Relaxed crystal structures

Al2SnO5 (Pnnm), relaxed in HSE06:
{"group": "Pnnm", "cell": {"a": 8.052, "b": 8.443, "c": 5.875}, "sites": [["Al", "4e", 0, 0, 0.2505], ["Al", "4g", 0.129, 0.3734, 0], ["Sn", "4g", 0.2423, 0.7644, 0], ["O", "4g", 0.0563, 0.1411, 0], ["O", "4g", 0.0898, 0.5945, 0], ["O", "4g", 0.4413, 0.6328, 0], ["O", "8h", 0.2288, 0.8952, 0.267]]}
